Relaxed structures from a DFT study of Ag on Al's site at the 1/2⟨110⟩ 60° dislocation in Al (Fm-3m)

They can include metastable forms and reference structures, such as a clean host or a free molecule. Learned potentials proposed many of the starting structures, and made any amorphous part.

The defect in the perfect supercell (AgAl242), relaxed in PBEsol with the first 39 atoms held:
243
Lattice="22.1298 0 1.4196 12.2943 20.8642 1.4196 0 0 8.5178" pbc="T T T"
Al 7.377 6.955 1.42
Al 9.016 9.273 1.42
Al 8.196 4.637 2.839
Al 9.836 6.955 2.839
Al 6.557 9.273 2.839
Al 11.475 9.273 2.839
Al 18.032 11.591 2.839
Al 22.949 11.591 2.839
Al 19.671 13.91 2.839
Al 21.31 16.228 2.839
Al 7.377 6.955 4.259
Al 9.016 9.273 4.259
Al 20.491 11.591 4.259
Al 25.408 11.591 4.259
Al 22.13 13.91 4.259
Al 8.196 4.637 5.679
Al 9.836 6.955 5.679
Al 6.557 9.273 5.679
Al 11.475 9.273 5.679
Al 18.032 11.591 5.679
Al 22.949 11.591 5.679
Al 19.671 13.91 5.679
Al 21.31 16.228 5.679
Al 7.377 6.955 7.098
Al 9.016 9.273 7.098
Al 20.491 11.591 7.098
Al 25.408 11.591 7.098
Al 22.13 13.91 7.098
Al 8.196 4.637 8.518
Al 9.836 6.955 8.518
Al 6.557 9.273 8.518
Al 11.475 9.273 8.518
Al 18.032 11.591 8.518
Al 22.949 11.591 8.518
Al 19.671 13.91 8.518
Al 21.31 16.228 8.518
Al 20.491 11.591 9.937
Al 25.408 11.591 9.937
Al 22.13 13.91 9.937
Al 0.009 0.003 0.002
Al 2.466 0.003 1.42
Al 7.376 0.001 1.42
Al 4.101 2.321 1.419
Al 9.014 2.319 1.419
Al 13.929 2.317 1.419
Al 18.85 2.323 1.425
Al 5.738 4.638 1.42
Al 10.654 4.634 1.418
Al 15.569 4.638 1.42
Al 12.294 6.954 1.419
Al 17.212 6.959 1.419
Al 13.933 9.273 1.42
Al 10.653 11.59 1.42
Al 15.574 11.592 1.42
Al 12.295 13.907 1.419
Al 13.937 16.227 1.42
Al 4.921 0.003 2.839
Al 9.834 -0.001 2.839
Al 19.67 0 2.84
Al 1.641 2.322 2.84
Al 6.558 2.32 2.839
Al 11.471 2.315 2.84
Al 16.392 2.317 2.839
Al 21.315 2.323 2.845
Al 3.277 4.637 2.84
Al 13.112 4.637 2.839
Al 18.028 4.641 2.841
Al 22.951 4.637 2.84
Al 4.917 6.957 2.84
Al 14.751 6.956 2.841
Al 19.673 6.957 2.839
Al 24.589 6.956 2.84
Al 16.393 9.274 2.841
Al 21.315 9.272 2.84
Al 26.228 9.273 2.838
Al 8.193 11.592 2.841
Al 13.114 11.591 2.841
Al 27.864 11.591 2.838
Al 9.835 13.908 2.839
Al 14.754 13.908 2.84
Al 24.59 13.909 2.838
Al 29.504 13.909 2.839
Al 11.479 16.224 2.841
Al 16.394 16.229 2.838
Al 26.227 16.228 2.839
Al 31.143 16.23 2.839
Al 13.115 18.547 2.84
Al 18.034 18.547 2.839
Al 22.947 18.544 2.839
Al 27.869 18.546 2.839
Al 32.785 18.541 2.843
Al 24.585 20.86 2.838
Al 29.499 20.861 2.841
Al 2.465 0.003 4.259
Al 7.378 0.001 4.259
Al 22.126 0.003 4.26
Al 4.1 2.322 4.26
Al 9.016 2.319 4.259
Al 13.931 2.321 4.259
Al 18.853 2.313 4.26
Al 5.738 4.638 4.258
Al 10.652 4.638 4.261
Al 15.567 4.636 4.258
Al 20.491 4.638 4.26
Al 12.293 6.956 4.26
Al 17.211 6.957 4.259
Al 22.132 6.954 4.259
Al 13.934 9.272 4.259
Al 18.851 9.274 4.259
Al 23.774 9.274 4.258
Al 10.656 11.59 4.259
Al 15.573 11.592 4.259
Al 12.296 13.906 4.259
Al 17.213 13.908 4.258
Al 27.047 13.909 4.258
Al 13.94 16.228 4.26
Al 18.854 16.227 4.257
Al 23.769 16.227 4.26
Al 28.685 16.228 4.257
Al 15.576 18.544 4.259
Al 20.491 18.546 4.259
Al 25.406 18.543 4.258
Al 30.321 18.541 4.263
Al 27.042 20.861 4.259
Al 0.007 0.003 5.677
Al 4.921 0.004 5.68
Al 9.836 0 5.678
Al 19.672 0 5.678
Al 1.637 2.319 5.679
Al 6.56 2.321 5.679
Al 11.473 2.317 5.679
Al 16.392 2.317 5.678
Al 21.316 2.323 5.674
Al 3.279 4.637 5.678
Al 13.112 4.635 5.68
Al 18.028 4.641 5.677
Al 22.952 4.636 5.68
Al 4.916 6.956 5.679
Al 14.752 6.956 5.678
Al 19.672 6.956 5.679
Al 24.59 6.955 5.679
Al 16.392 9.274 5.677
Al 21.314 9.272 5.677
Al 26.228 9.275 5.679
Al 8.192 11.592 5.678
Al 13.114 11.591 5.677
Al 27.862 11.591 5.68
Al 9.834 13.907 5.679
Al 14.756 13.908 5.677
Al 24.59 13.908 5.678
Al 29.504 13.91 5.679
Al 11.479 16.223 5.677
Al 16.395 16.227 5.679
Al 26.229 16.227 5.678
Al 31.146 16.226 5.678
Al 13.114 18.547 5.679
Al 18.035 18.549 5.679
Al 22.948 18.545 5.679
Al 27.866 18.542 5.678
Al 32.783 18.551 5.678
Al 24.586 20.862 5.679
Al 29.511 20.861 5.678
Al 2.46 0.004 7.099
Al 7.378 0 7.098
Al 12.291 -0.002 7.098
Al 4.099 2.319 7.099
Al 9.015 2.32 7.098
Al 13.929 2.317 7.099
Al 18.852 2.323 7.095
Al 5.74 4.638 7.099
Al 10.654 4.634 7.099
Al 15.57 4.638 7.098
Al 20.493 4.634 7.098
Al 12.294 6.954 7.1
Al 17.212 6.957 7.099
Al 22.132 6.956 7.098
Al 13.933 9.272 7.098
Al 18.854 9.274 7.098
Al 23.772 9.273 7.099
Al 10.653 11.589 7.099
Al 15.574 11.591 7.098
Al 12.295 13.905 7.099
Al 17.212 13.91 7.099
Al 27.047 13.908 7.098
Al 13.937 16.226 7.098
Al 18.852 16.23 7.1
Al 23.769 16.227 7.098
Al 28.685 16.227 7.098
Al 15.577 18.548 7.099
Al 20.492 18.546 7.099
Al 25.406 18.544 7.098
Al 30.322 18.541 7.092
Al 27.041 20.862 7.098
Al 4.92 0.002 8.518
Al 9.834 0 8.518
Ag 19.671 0 8.518
Al 1.638 2.317 8.519
Al 6.559 2.321 8.518
Al 11.474 2.316 8.518
Al 16.38 2.322 8.519
Al 21.316 2.32 8.519
Al 3.28 4.637 8.52
Al 13.114 4.635 8.517
Al 18.032 4.636 8.518
Al 22.954 4.638 8.519
Al 4.917 6.957 8.518
Al 14.753 6.954 8.518
Al 19.673 6.954 8.518
Al 24.589 6.955 8.519
Al 16.392 9.274 8.518
Al 21.313 9.272 8.518
Al 26.228 9.274 8.519
Al 8.193 11.591 8.517
Al 13.115 11.59 8.518
Al 27.865 11.592 8.518
Al 9.833 13.909 8.518
Al 14.754 13.91 8.518
Al 24.59 13.907 8.517
Al 29.504 13.909 8.516
Al 11.475 16.228 8.518
Al 16.393 16.229 8.519
Al 26.227 16.228 8.516
Al 31.144 16.23 8.517
Al 13.126 18.542 8.517
Al 18.032 18.549 8.518
Al 22.947 18.544 8.518
Al 27.868 18.547 8.516
Al 32.786 18.541 8.513
Al 29.497 20.861 8.516
Al 20.492 4.634 9.938
Al 22.132 6.955 9.939
Al 18.854 9.274 9.937
Al 23.771 9.273 9.938
Al 17.213 13.91 9.936
Al 27.047 13.909 9.936
Al 18.853 16.23 9.937
Al 23.767 16.227 9.937
Al 28.683 16.226 9.936
Al 15.577 18.548 9.937
Al 20.491 18.545 9.937
Al 25.407 18.545 9.937
Al 30.32 18.544 9.936
Al 27.046 20.86 9.937
